Relaxed structures from a DFT study of the gas-phase oxidative addition Ni(PF3)3 + SiH2Cl2 → NiH(SiHCl2)(PF3)3

They can include metastable forms and fragments. Learned potentials proposed many of the starting structures.

A free molecule (2 Cl, 9 F, 2 H, 1 Ni, 3 P and 1 Si atoms, singlet), relaxed in ωB97X-D3(BJ):
18
pbc="F F F"
Ni 0.028 -0.058 0.245
Cl -0.318 3.542 -0.175
Si 0.908 1.933 -0.507
H 0.882 1.703 -1.965
Cl 2.846 2.469 -0.106
F 2.698 -1.102 -1.137
P 1.152 -1.279 -1.019
F 0.811 -1.291 -2.544
F 1.122 -2.823 -0.771
F 1.018 -1.548 2.854
P -0.238 -1.095 2.047
F -1.02 -0.406 3.207
F -1.002 -2.455 2.025
F -2.783 -1.005 -0.735
P -1.877 0.257 -0.554
F -2.902 1.161 0.196
F -2.04 0.855 -1.987
H 0.714 1.143 0.927

The reactants' complex (2 Cl, 9 F, 2 H, 1 Ni, 3 P and 1 Si atoms, singlet), relaxed in ωB97X-D3(BJ):
18
pbc="F F F"
Ni -0.03 -0.368 0.366
F 1.06 -0.758 -2.596
P 1.313 -1.034 -1.07
F 2.822 -0.602 -1.034
F 1.53 -2.58 -1.183
F -1.446 -2.269 2.472
P -0.08 -1.669 1.994
F 0.717 -3.016 1.934
F 0.437 -1.17 3.388
F -2.184 0.239 -1.895
P -1.945 -0.042 -0.368
F -2.969 -1.216 -0.219
F -2.85 1.113 0.192
Cl 1.313 4.53 -0.319
Si 0.672 2.612 -0.544
H 1.57 1.914 -1.474
H -0.741 2.624 -0.946
Cl 0.811 1.692 1.301

The reactants' complex (2 Cl, 9 F, 2 H, 1 Ni, 3 P and 1 Si atoms, singlet), relaxed in ωB97X-V:
18
pbc="F F F"
Ni -0.052 -0.416 0.35
F 1.038 -0.846 -2.617
P 1.31 -1.077 -1.089
F 2.8 -0.581 -1.075
F 1.592 -2.614 -1.168
F -1.437 -2.284 2.518
P -0.079 -1.692 2.011
F 0.718 -3.038 1.965
F 0.455 -1.169 3.389
F -2.228 0.116 -1.92
P -1.979 -0.089 -0.384
F -3.039 -1.218 -0.161
F -2.84 1.122 0.121
Cl 1.352 4.608 -0.194
Si 0.702 2.714 -0.539
H 1.615 2.043 -1.48
H -0.703 2.747 -0.979
Cl 0.774 1.674 1.252
